Relaxed crystal structures

CdSnGeAsP (P1), relaxed in r2SCAN+rVV10:
{"group": "P1", "cell": {"a": 5.948, "b": 7.281, "c": 7.149, "alpha": 79, "beta": 65.7, "gamma": 65.89}, "sites": [["Cd", "1a", 0, 0, 0], ["Cd", "1a", 0.5809, 0.1882, 0.5982], ["Sn", "1a", 0.2068, 0.3946, 0.1987], ["Ge", "1a", 0.8389, 0.5803, 0.7979], ["Sn", "1a", 0.4233, 0.7822, 0.4081], ["P", "1a", 0.1402, 0.3052, 0.9047], ["Ge", "1a", 0.7688, 0.4734, 0.5264], ["As", "1a", 0.3956, 0.6893, 0.0789], ["As", "1a", 0.9494, 0.8803, 0.6989], ["P", "1a", 0.5466, 0.089, 0.292]]}
